Relaxed structures from a DFT study of interstitial H near the interface of amorphous HfO2 on monolayer WSe2

They can include metastable forms and reference structures, such as a clean host or a free molecule. Learned potentials proposed many of the starting structures, and made any amorphous part.

A periodic cell (H17Hf100O208Se64W32, net moment 1 μB), relaxed in HSE06+D3(BJ):
421
Lattice="13.1978 11.4296 0 -13.1978 11.4296 0 0 0 20.1295" pbc="T T T"
Se -4.608 6.377 1.543
Se -6.273 14.917 1.54
Se 6.92 14.918 1.544
Se -4.602 17.805 1.55
Se -2.93 3.486 1.552
Se 0.329 3.49 1.576
Se 3.597 3.472 1.597
Se -1.298 6.354 1.565
Se 1.97 6.365 1.599
Se 5.24 6.358 1.566
Se -9.617 9.227 1.598
Se -6.253 9.234 1.57
Se -2.94 9.225 1.575
Se 0.337 9.218 1.599
Se 6.955 9.238 1.577
Se 10.255 9.221 1.578
Se 3.596 9.255 1.617
Se -11.254 12.057 1.593
Se -7.942 12.089 1.588
Se -4.592 12.07 1.554
Se -1.294 12.074 1.601
Se 1.965 12.059 1.631
Se 5.262 12.089 1.615
Se 8.603 12.065 1.554
Se 11.89 12.067 1.584
Se -2.93 14.913 1.567
Se 0.331 14.914 1.603
Se 3.596 14.894 1.62
Se -1.298 17.771 1.585
Se 1.961 17.777 1.609
Se 5.23 17.777 1.574
Se 0.327 20.632 1.593
W -1.318 2.54 3.235
W 1.962 2.531 3.249
W -2.956 5.4 3.193
W 0.317 5.396 3.232
W 3.607 5.384 3.227
W -1.314 8.249 3.234
W -7.929 8.284 3.196
W -4.609 8.277 3.207
W 5.274 8.284 3.201
W 8.595 8.273 3.215
W -9.602 11.113 3.234
W -6.255 11.139 3.212
W -2.954 11.121 3.23
W 6.953 11.138 3.224
W 10.239 11.123 3.233
W -7.92 13.994 3.23
W -4.608 13.977 3.199
W 5.285 13.998 3.244
W 8.598 13.98 3.188
W -6.266 16.836 3.174
W -2.961 16.822 3.209
W 3.602 16.815 3.242
W 6.934 16.835 3.177
W -1.318 19.677 3.239
W 1.978 8.265 3.26
W 0.326 11.108 3.28
W 3.624 11.127 3.283
W -1.323 13.97 3.258
W 1.961 13.958 3.279
W 0.317 16.821 3.255
W 1.97 19.686 3.257
W 0.318 22.535 3.258
Se -4.616 6.353 4.829
Se 5.283 6.36 4.813
Se -6.242 14.937 4.836
Se 6.978 14.952 4.835
Se -4.625 17.777 4.836
Se 5.286 17.795 4.816
Se -2.977 3.51 4.862
Se 0.314 3.502 4.894
Se 3.606 3.49 4.889
Se -1.334 6.342 4.884
Se 1.961 6.342 4.882
Se -9.56 9.211 4.89
Se -6.269 9.219 4.855
Se -2.968 9.211 4.881
Se 0.32 9.191 4.917
Se 3.647 9.201 4.909
Se 6.935 9.22 4.862
Se 10.231 9.214 4.888
Se -11.229 12.059 4.908
Se -7.899 12.092 4.862
Se -4.627 12.093 4.869
Se -1.333 12.068 4.917
Se 1.972 12.059 4.942
Se 5.321 12.1 4.905
Se 8.595 12.096 4.873
Se 11.871 12.074 4.903
Se -2.987 14.936 4.881
Se 0.31 14.93 4.921
Se 3.619 14.923 4.905
Se -1.34 17.775 4.899
Se 1.96 17.776 4.897
Se 0.318 20.628 4.91
H -6.36 12.857 6.152
H 5.808 6.67 7.046
H -7.381 6.696 7.058
H 2.815 5.723 7.18
H 2.828 17.15 7.188
H -4.686 7.041 7.342
O -7.805 14.881 7.26
O 5.455 14.872 7.263
H -4.694 18.456 7.32
H 0.394 0.36 7.536
H 0.394 11.786 7.548
O 3.532 6.111 7.691
O 0.165 10.855 7.694
O 3.548 17.539 7.694
O 0.165 22.29 7.687
O 0.973 2.106 7.76
O -2.19 2.504 7.83
O 0.965 13.514 7.777
O -2.211 13.968 7.81
O -7.054 6.337 7.89
O 6.137 6.323 7.882
O -4.772 7.729 8.01
O 8.42 7.717 7.986
Hf -7.198 13.163 8.042
Hf 5.973 13.173 8.105
O -10.344 9.39 8.188
O 2.832 9.4 8.201
O -9.149 12.402 8.26
O 4.04 12.404 8.285
O -0.087 5.06 8.477
O -5.189 12.801 8.503
O 7.98 12.794 8.455
O -0.087 16.471 8.49
O 1.066 19.11 8.549
Hf -0.48 3.187 8.612
O 1.061 7.681 8.558
Hf -0.493 14.592 8.617
Hf 5.006 4.713 8.727
Hf 5.008 16.156 8.72
O -1.243 8.641 8.928
O -7.141 11.163 8.929
O 6.045 11.157 8.936
O -1.242 20.065 8.9
O -2.498 6.396 9.05
O -2.497 17.819 9.03
Hf 3.015 7.533 9.115
Hf 0.677 9.657 9.107
Hf -10.772 13.335 9.07
Hf 2.414 13.332 9.094
O 3.19 15.239 9.135
Hf 3.014 18.969 9.119
Hf 0.667 21.086 9.099
O 3.177 3.815 9.153
Hf -3.169 8.257 9.339
O -8.169 8.538 9.338
O 5.021 8.542 9.321
Hf -9.096 10.501 9.27
Hf 4.092 10.493 9.287
Hf -3.261 13.463 9.334
Hf -3.17 19.679 9.305
Hf 9.945 13.457 9.353
Hf -6.35 7.496 9.492
Hf 6.842 7.49 9.47
Hf -0.437 6.699 9.573
O -4.402 15.182 9.613
O 8.792 15.178 9.62
Hf -0.44 18.122 9.556
O -3.315 11.225 9.707
O 9.881 11.23 9.722
O -7.332 14.382 9.678
O 5.836 14.359 9.7
O 8.133 9.201 9.838
O -11.072 11.408 9.79
O 2.122 11.408 9.824
O -5.063 9.204 9.87
Hf -5.375 11.24 9.89
Hf 7.826 11.23 9.873
O 0.85 2.915 10.226
O 4.098 6.073 10.209
O -1.394 12.775 10.202
O 0.869 14.37 10.23
O -6.69 16.947 10.184
O 6.499 16.936 10.18
O 4.088 17.478 10.216
O -1.45 1.339 10.298
O -1.876 3.647 10.317
O -1.879 15.073 10.332
Hf -3.252 5.187 10.61
O 1.648 6.229 10.614
O 2.267 9.036 10.63
Hf -3.259 16.615 10.6
O 1.653 17.676 10.612
O 2.264 20.475 10.617
O -4.374 7.042 10.747
O -4.378 18.467 10.717
O -0.134 10.574 10.92
O -0.13 22.014 10.905
Hf 2.368 4.349 11.012
Hf -5.878 14.741 11.023
Hf 7.319 14.755 11.03
Hf 2.384 15.795 11.004
O -4.803 12.875 11.111
O 8.38 12.881 11.09
O -10 13.548 11.109
O 3.207 13.573 11.119
O -0.058 8.017 11.211
O -2.687 8.994 11.247
O -0.065 19.454 11.191
O -2.692 20.417 11.209
O -8.889 10.771 11.337
O 4.316 10.768 11.349
Hf -2.017 11.141 11.297
Hf 11.172 11.102 11.35
O -1.61 6.071 11.411
O -1.609 17.505 11.388
O -6.798 7.852 11.589
O 6.408 7.857 11.565
O -6.115 10.499 11.702
O 7.091 10.5 11.683
Hf -0.557 2.626 11.806
Hf -11.493 10.997 11.816
Hf 1.69 10.964 11.85
Hf -0.537 14.086 11.789
Hf 5.252 6.074 11.887
Hf 5.24 17.503 11.899
O -4.339 4.352 12.123
Hf 1.743 7.722 12.139
Hf 8.474 8.748 12.059
Hf -4.729 8.771 12.093
O -4.33 15.774 12.118
Hf 1.726 19.172 12.123
O -6.9 13.331 12.298
O 6.288 13.338 12.296
O 0.878 4.197 12.387
O 3.781 4.691 12.377
Hf -8.804 12.715 12.416
Hf 4.386 12.714 12.423
O 0.9 15.654 12.392
O 3.779 16.119 12.394
O 3.848 7.809 12.467
O -6.85 15.867 12.519
O 6.353 15.884 12.518
O 3.826 19.241 12.464
O 0.767 1.23 12.646
Hf -7.911 9.378 12.603
Hf 5.307 9.369 12.596
O -1.955 12.713 12.644
Hf -1.478 7.652 12.675
O 0.752 12.657 12.661
Hf -1.482 19.075 12.657
O 11.276 12.648 12.765
O -3.824 10.652 12.911
O 9.384 10.663 12.882
Hf -5.546 11.952 13.143
Hf 7.641 11.954 13.119
O 1.389 9.459 13.18
O 1.367 20.93 13.16
O -1.448 3.698 13.313
O -10.247 11.601 13.337
O 2.945 11.598 13.345
O -1.39 15.13 13.339
O -3.434 19.475 13.498
O 0.454 7.018 13.567
O -3.444 8.082 13.561
O -7.6 11.293 13.616
O 5.61 11.294 13.614
O 0.456 18.498 13.583
O -6.049 8.945 13.717
O 7.183 8.931 13.689
O -1.272 20.944 13.67
O -1.221 9.464 13.753
O -4.611 13.675 13.805
O 8.566 13.686 13.786
Hf -5.333 15.65 13.929
Hf 7.857 15.659 13.934
O -9.505 13.907 13.976
O 3.685 13.901 13.987
Hf -0.011 5.016 14.102
O -5.216 6.225 14.137
O 5.279 6.311 14.054
Hf 0.047 16.463 14.138
O -5.185 17.646 14.105
O -1.74 17.616 14.15
O 5.233 17.736 14.068
O -1.777 6.197 14.162
Hf -2.636 13.815 14.225
Hf -2.667 2.388 14.263
Hf 4.312 4.359 14.412
Hf -11.32 12.971 14.45
Hf 4.28 15.78 14.429
Hf 1.865 12.953 14.463
O 2.753 5.604 14.603
O -8.396 9.006 14.629
O 4.862 8.994 14.619
O 2.692 17.019 14.603
O 0.647 3.09 14.822
Hf -2.901 9.965 14.797
Hf 10.254 10.025 14.772
O 0.684 14.546 14.856
Hf 0.351 20.854 15.05
Hf -6.58 7.549 15.086
Hf 6.673 7.54 15.078
Hf 0.392 9.345 15.135
O -5.541 11.439 15.142
O 7.69 11.366 15.108
O -2.734 12.006 15.149
O -6.937 15.299 15.085
O 6.238 15.287 15.066
O -3.589 15.675 15.148
O -3.588 4.258 15.155
Hf -3.454 6.488 15.196
Hf -3.424 17.915 15.16
Hf 3.561 7.299 15.254
O 10.208 12.072 15.308
Hf 3.491 18.721 15.252
O -11.966 11.25 15.438
O 1.216 11.246 15.452
Hf 5.641 10.737 15.557
Hf -7.591 10.765 15.566
O 2.215 8.673 15.781
O 2.044 20.013 15.775
O -3.021 19.779 15.935
O -2.976 8.3 16.02
O -1.259 21.751 16.017
O -1.714 2.584 16.119
O -0.062 5.144 16.112
O -1.71 14.03 16.104
O -1.235 10.186 16.166
O -0.049 16.606 16.165
O -8.024 7.113 16.411
O 5.243 7.106 16.412
O -5.219 18.285 16.441
O 2.271 2.088 16.469
O 4.231 3.971 16.522
O -5.266 6.929 16.46
O 2.289 13.499 16.482
O 4.228 15.407 16.537
O -6.579 9.388 16.627
O 6.694 9.366 16.599
O 6.08 12.569 16.647
O -0.034 7.866 16.662
O -7.155 12.574 16.696
O -9.202 11.099 16.818
O 4.035 11.08 16.814
O -0.321 19.444 16.847
Hf 0.222 3.214 16.89
Hf 8.312 12.201 16.936
O -5.09 14.291 16.915
O 8.131 14.279 16.874
Hf 0.228 14.641 16.914
O -3.643 10.633 17.007
Hf -4.965 12.208 17.01
O -3.09 5.829 17.148
O 3.009 6.587 17.077
Hf -1.791 11.995 17.065
Hf 11.387 11.998 17.148
Hf -7.018 14.833 17.084
Hf 6.192 14.791 17.054
O -2.986 17.25 17.09
O 2.933 18.017 17.073
O 9.624 10.601 17.177
Hf -3.105 3.725 17.295
Hf -3.117 15.139 17.256
Hf -11.272 11.593 17.407
Hf 1.942 11.569 17.406
O 0.073 1.187 17.601
O 0.071 12.604 17.585
Hf -0.759 6.188 17.823
Hf 1.753 8.005 17.821
Hf 1.656 19.431 17.831
Hf -2.386 20.33 17.795
Hf -2.607 8.985 17.89
O -3.251 13.073 17.937
Hf -0.836 17.54 17.911
O 9.963 13.111 18.009
O 6.445 16.561 18.008
Hf 3.196 3.136 18.074
O -1.294 4.15 18.136
Hf 3.207 14.525 18.084
O -6.732 16.569 18.052
Hf 4.768 6.476 18.231
O -1.309 15.516 18.171
Hf 4.697 17.878 18.214
Hf -5.081 6.397 18.314
O 1.39 9.938 18.289
Hf -5.011 17.868 18.32
O 1.385 21.382 18.299
O 1.406 3.781 18.352
Hf 5.086 11.921 18.422
Hf -8.159 11.95 18.447
O 1.414 15.17 18.383
O 7.316 11.479 18.538
O 8.878 8.374 18.61
Hf -6.25 9.399 18.593
Hf 7.094 9.429 18.55
O -5.922 11.448 18.596
O -4.415 8.394 18.684
O 11.757 10.531 18.704
O -7.997 14.019 18.672
O 5.223 13.997 18.653
O -1.837 7.506 18.836
O -1.64 10.627 18.763
O 3.118 12.544 18.791
O -10.112 12.58 18.789
O 0.822 6.628 18.864
O -6.796 7.455 18.931
O 6.487 7.491 18.919
O -4.184 16.01 18.937
O 0.788 18.04 18.884
O -1.938 18.826 18.935
O 3.572 19.478 18.941
H -0.495 21.833 18.887
O -4.238 4.553 18.956
O 3.66 8.076 18.955
H -0.722 10.481 19.027
O 3.629 4.977 19.14
H 2.716 5.306 19.226
H -9.147 8.883 19.171
H 4.166 8.905 19.166
O -8.025 10.097 19.192
O 5.279 10.088 19.176
O 3.607 16.378 19.151
H 2.687 16.682 19.249
H -4.723 15.436 19.488
H 8.436 15.395 19.508

A periodic cell (H17Hf100O208Se64W32, charge -1), relaxed in HSE06+D3(BJ):
421
Lattice="13.1978 11.4296 0 -13.1978 11.4296 0 0 0 20.1295" pbc="T T T"
Se -4.53 6.411 1.537
Se 7 14.953 1.544
Se -4.529 17.839 1.549
Se -2.852 3.518 1.553
Se 0.414 3.522 1.589
Se 3.678 3.503 1.617
Se -1.215 6.38 1.567
Se 2.048 6.396 1.604
Se 5.312 6.389 1.577
Se 0.42 9.25 1.591
Se -9.527 9.289 1.62
Se -6.17 9.276 1.569
Se -2.863 9.261 1.558
Se 3.673 9.287 1.62
Se 7.028 9.274 1.576
Se 10.335 9.259 1.579
Se -11.154 12.092 1.629
Se -7.86 12.124 1.615
Se -4.517 12.103 1.553
Se -1.219 12.105 1.588
Se 2.044 12.091 1.622
Se 5.339 12.124 1.612
Se 8.683 12.101 1.556
Se 11.979 12.104 1.595
Se 3.676 14.933 1.608
Se -6.199 14.953 1.55
Se -2.853 14.95 1.56
Se 0.41 14.954 1.587
Se -1.219 17.815 1.579
Se 2.042 17.829 1.602
Se 5.311 17.82 1.568
Se 0.413 20.679 1.602
W -1.239 2.578 3.243
W -6.186 5.442 3.174
W -2.881 5.434 3.191
W 0.398 5.431 3.24
W 3.681 5.423 3.239
W -7.845 8.32 3.2
W -4.521 8.311 3.199
W -1.238 8.286 3.218
W 5.351 8.321 3.206
W 8.671 8.309 3.212
W -6.166 11.172 3.222
W -2.879 11.154 3.225
W 7.03 11.175 3.223
W 10.318 11.159 3.235
W -7.837 14.033 3.247
W -4.523 14.012 3.195
W -1.239 14.005 3.243
W 5.36 14.035 3.239
W 8.674 14.015 3.191
W -6.186 16.87 3.183
W -2.88 16.862 3.202
W 0.396 16.86 3.242
W 3.68 16.854 3.231
W -1.237 19.715 3.24
W 2.039 2.567 3.272
W 2.054 8.299 3.261
W -12.795 11.144 3.276
W 0.402 11.143 3.268
W -9.498 11.162 3.284
W 3.699 11.163 3.28
W 2.038 13.996 3.264
W 2.054 19.729 3.263
Se -4.538 6.391 4.825
Se 5.362 6.4 4.819
Se -6.147 14.985 4.844
Se 7.049 14.99 4.836
Se -4.54 17.815 4.835
Se 5.362 17.828 4.811
Se -2.903 3.55 4.864
Se 0.387 3.542 4.908
Se 3.691 3.531 4.902
Se -1.262 6.386 4.88
Se 2.035 6.383 4.891
Se -9.47 9.237 4.909
Se -2.882 9.243 4.87
Se 0.39 9.229 4.908
Se 3.721 9.241 4.91
Se 10.308 9.248 4.888
Se -6.175 9.251 4.856
Se 7.015 9.257 4.861
Se -11.151 12.098 4.939
Se -7.799 12.132 4.905
Se -4.52 12.122 4.874
Se -1.253 12.103 4.906
Se 2.043 12.098 4.932
Se 5.395 12.138 4.902
Se 8.672 12.131 4.874
Se 11.946 12.112 4.91
Se -2.9 14.971 4.87
Se 0.39 14.967 4.906
Se 3.688 14.962 4.892
Se -1.257 17.808 4.892
Se 2.038 17.81 4.887
Se 0.398 20.66 4.919
H 5.884 6.552 7.033
H -7.52 6.693 7.074
H 2.823 5.672 7.226
O -7.747 14.856 7.281
O 5.423 14.882 7.254
H 2.674 17.073 7.299
H -4.781 6.75 7.445
H -4.765 18.426 7.356
H 0.384 11.782 7.541
H 0.349 0.359 7.551
O 3.551 6.065 7.716
H -3.466 9.553 7.69
O 0.18 10.848 7.688
O 3.437 17.502 7.699
O 0.101 22.297 7.714
O 0.953 2.122 7.775
O -2.224 2.504 7.819
O 0.926 13.528 7.78
O 6.186 6.231 7.892
O -7.209 6.329 7.91
O -2.226 13.909 7.861
O 8.349 7.701 8.007
O -4.881 7.447 8.096
Hf -7.238 13.135 8.092
Hf 5.953 13.175 8.077
O -10.432 9.404 8.193
O 2.8 9.406 8.199
O -9.197 12.402 8.272
O 4.003 12.418 8.256
O -5.238 12.756 8.445
O 7.96 12.792 8.434
O -0.118 5.053 8.488
O -0.129 16.477 8.486
Hf -0.526 3.187 8.619
O 1.075 7.628 8.589
Hf -0.528 14.601 8.638
O 1.012 19.107 8.56
Hf 4.938 16.13 8.726
Hf 5.016 4.682 8.763
O -1.2 8.632 8.9
O -7.197 11.131 8.919
O 6.018 11.198 8.927
O -1.3 20.051 8.91
O -2.551 6.439 8.968
O -2.554 17.803 9.021
Hf 3.04 7.546 9.1
Hf -3.209 8.396 9.13
Hf 0.673 9.628 9.09
Hf -10.802 13.34 9.085
Hf 2.375 13.328 9.09
O 3.121 15.243 9.141
Hf 2.973 18.965 9.11
Hf 0.62 21.079 9.11
O 3.174 3.845 9.219
O 5.057 8.646 9.218
O -8.258 8.539 9.323
Hf -9.149 10.479 9.278
Hf 4.075 10.52 9.265
Hf 9.892 13.471 9.338
Hf -3.237 19.662 9.312
Hf -3.281 13.42 9.39
Hf -0.549 6.723 9.513
Hf -6.404 7.439 9.499
Hf 6.74 7.47 9.48
O -4.428 15.135 9.627
O 8.731 15.187 9.576
Hf -0.494 18.124 9.561
O 9.839 11.207 9.704
O -7.405 14.277 9.712
O 5.782 14.328 9.688
O -5.134 9.157 9.833
O 8.07 9.183 9.839
Hf -5.399 11.188 9.842
O -3.343 11.236 9.813
O -11.118 11.427 9.816
O 2.108 11.414 9.826
Hf 7.792 11.225 9.865
O 4.42 6.34 10.099
O 0.794 2.891 10.243
O 0.821 14.345 10.246
O -6.638 16.774 10.24
O 6.441 16.869 10.189
O 4.055 17.5 10.216
O -1.512 1.339 10.295
O -1.939 3.652 10.305
O -1.451 12.753 10.327
O -1.909 15.061 10.347
Hf -3.344 5.253 10.523
O 1.913 6.215 10.648
O 2.271 9.039 10.642
Hf -3.302 16.599 10.586
O 1.61 17.668 10.622
O 2.223 20.484 10.624
O -4.406 18.459 10.739
O -4.496 6.993 10.795
O -0.146 10.529 10.919
O -0.188 22.016 10.918
Hf -5.931 14.761 11.036
Hf 7.27 14.765 11.011
Hf 2.328 15.782 11.02
Hf 2.296 4.267 11.082
O -4.884 12.862 11.082
O 8.357 12.882 11.069
O -10.05 13.559 11.136
O 3.183 13.582 11.116
O -0.035 7.923 11.176
O -2.72 8.977 11.181
O -0.105 19.458 11.193
O -2.737 20.414 11.216
O -8.902 10.766 11.337
O 4.326 10.769 11.332
Hf 11.108 11.102 11.339
O -1.688 6.077 11.35
Hf -2.042 11.068 11.379
O -1.657 17.506 11.383
O -6.878 7.837 11.573
O 6.392 7.856 11.57
O -6.123 10.48 11.675
O 7.081 10.497 11.69
Hf -0.646 2.63 11.798
Hf 1.668 10.946 11.832
Hf -11.564 11.003 11.832
Hf -0.577 14.039 11.826
Hf 5.277 6.07 11.913
Hf 5.193 17.492 11.904
Hf -4.743 8.71 12.03
O -4.389 4.343 12.076
Hf 1.758 7.69 12.124
Hf 8.44 8.744 12.061
O -4.379 15.782 12.116
Hf 1.696 19.17 12.125
O 3.784 4.726 12.322
O -6.94 13.337 12.325
O 6.272 13.329 12.283
O 0.797 4.217 12.398
Hf -8.827 12.686 12.406
Hf 4.372 12.703 12.397
O 0.851 15.633 12.399
O 3.726 16.123 12.397
O 3.842 7.817 12.503
O 6.289 15.859 12.54
O 3.778 19.236 12.5
Hf -1.502 7.637 12.619
Hf -7.928 9.359 12.6
Hf 5.28 9.373 12.616
O -6.899 15.844 12.605
O 0.719 1.25 12.659
O 0.752 12.642 12.66
Hf -1.517 19.073 12.656
O -1.924 12.626 12.796
O 11.231 12.648 12.761
O -3.815 10.667 12.888
O 9.369 10.668 12.887
Hf -5.57 11.943 13.095
Hf 7.626 11.956 13.118
O 1.36 9.452 13.178
O 1.325 20.923 13.168
O -1.484 3.692 13.337
O -10.287 11.602 13.332
O 2.938 11.583 13.324
O -1.452 15.111 13.345
O -3.446 8.072 13.508
O -3.464 19.497 13.522
O 0.445 7.004 13.556
O -7.614 11.279 13.607
O 5.596 11.295 13.621
O 0.431 18.455 13.564
O -6.056 8.916 13.675
O 7.142 8.928 13.696
O -1.264 9.497 13.655
O -1.285 20.922 13.697
O -4.627 13.669 13.778
O 8.546 13.683 13.785
O -9.526 13.916 13.949
Hf -5.316 15.646 13.947
Hf 7.856 15.67 13.902
O 3.689 13.888 13.976
Hf -0.05 5.024 14.129
O -5.21 6.233 14.098
O -1.79 6.197 14.125
O 5.279 6.329 14.069
Hf -0.012 16.443 14.123
O -5.195 17.649 14.125
O -1.779 17.614 14.145
O 5.238 17.74 14.062
Hf -2.695 2.379 14.274
Hf -2.671 13.789 14.278
Hf 4.367 4.336 14.389
Hf -11.341 12.981 14.447
Hf 1.875 12.953 14.448
Hf 4.313 15.765 14.419
O 2.794 5.563 14.606
O -8.382 8.993 14.633
O 4.82 9.005 14.65
O 2.736 16.992 14.64
Hf -2.933 10.008 14.743
O 0.643 3.116 14.842
Hf 10.244 10.015 14.778
O 0.665 14.526 14.839
O -3.608 4.255 15.144
Hf -6.563 7.546 15.078
Hf 6.658 7.546 15.101
Hf 0.358 9.4 15.064
O -5.53 11.365 15.101
O 7.687 11.359 15.109
O -6.905 15.306 15.114
O 6.27 15.308 15.085
Hf 0.343 20.847 15.074
Hf -3.458 6.502 15.164
O -3.584 15.668 15.166
Hf -3.441 17.92 15.185
Hf 3.537 7.274 15.259
O -3.023 12.056 15.344
O 10.198 12.066 15.326
Hf 3.511 18.707 15.252
O 1.249 11.23 15.444
O -11.975 11.252 15.439
Hf -7.563 10.742 15.554
Hf 5.64 10.74 15.564
O 2.066 8.56 15.766
O 2.056 20.006 15.764
O -3.023 8.356 15.943
O -1.264 10.326 15.999
O -3.022 19.778 15.956
O -1.273 21.748 16.033
O -1.716 2.59 16.116
O -0.077 5.183 16.146
O -1.697 13.996 16.121
O -0.065 16.596 16.146
O -5.244 6.871 16.436
O -7.998 7.099 16.41
O 5.22 7.1 16.424
O 2.28 2.082 16.458
O 4.263 3.94 16.504
O 2.285 13.502 16.471
O 4.247 15.373 16.52
O -5.231 18.292 16.461
O -6.522 9.362 16.599
O 6.69 9.362 16.607
O -7.123 12.567 16.65
O 6.086 12.566 16.654
O -0.285 8.01 16.818
O -9.177 11.082 16.809
O 4.032 11.081 16.819
O -0.292 19.44 16.825
Hf 0.228 3.22 16.903
Hf -4.883 12.193 16.928
Hf 8.312 12.199 16.941
O -5.054 14.268 16.9
O 8.141 14.276 16.892
Hf 0.241 14.633 16.9
O -3.012 5.831 17.094
O 2.983 6.593 17.093
Hf -6.981 14.82 17.096
Hf 6.21 14.821 17.074
O -2.997 17.252 17.11
O 2.967 18.034 17.093
O -3.585 10.603 17.241
O 9.612 10.6 17.204
Hf -1.801 11.985 17.162
Hf 11.394 12 17.158
Hf -3.109 3.722 17.277
Hf -3.095 15.134 17.288
Hf -11.245 11.592 17.396
Hf 1.957 11.586 17.407
O 0.082 1.195 17.596
O 0.09 12.607 17.6
Hf 1.695 8.004 17.824
Hf -2.427 8.908 17.814
Hf 1.687 19.442 17.829
Hf -2.405 20.34 17.816
Hf -0.819 6.138 17.898
Hf -0.814 17.555 17.896
O -3.22 13.108 18.014
O 9.969 13.111 18.011
O 6.452 16.574 18.038
Hf 3.224 3.12 18.056
Hf 3.224 14.543 18.075
O -6.736 16.572 18.061
O -1.297 4.109 18.168
Hf 4.753 6.489 18.245
O -1.286 15.527 18.17
Hf 4.74 17.922 18.234
O 1.435 3.78 18.343
Hf -5.039 6.431 18.314
O 1.398 9.949 18.294
Hf -5.021 17.86 18.337
O 1.386 21.391 18.287
Hf -8.107 11.933 18.418
Hf 5.099 11.932 18.426
O 1.433 15.196 18.355
O -5.892 11.481 18.539
O 7.317 11.482 18.55
O -4.338 8.362 18.621
O 8.875 8.369 18.631
Hf -6.118 9.436 18.554
Hf 7.091 9.433 18.562
O -1.411 10.511 18.696
O 11.765 10.536 18.712
O -7.97 14.004 18.667
O 5.237 14.005 18.66
O -10.079 12.572 18.771
O 3.128 12.562 18.785
O -4.201 4.58 18.939
O 0.805 6.622 18.872
O -1.927 7.405 18.93
O -6.737 7.497 18.912
O 6.475 7.497 18.927
O 3.614 8.089 18.946
H -0.461 10.368 18.853
O -4.19 16.001 18.947
O 0.806 18.051 18.874
O -1.915 18.833 18.931
O 3.606 19.523 18.946
H -0.485 21.834 18.882
O 3.646 4.962 19.135
O 3.638 16.397 19.134
H 2.727 5.273 19.223
H -9.089 8.92 19.162
H 4.114 8.917 19.164
O -7.932 10.095 19.168
O 5.277 10.093 19.174
H 2.719 16.707 19.221
H -4.709 15.423 19.514
H 8.476 15.432 19.504
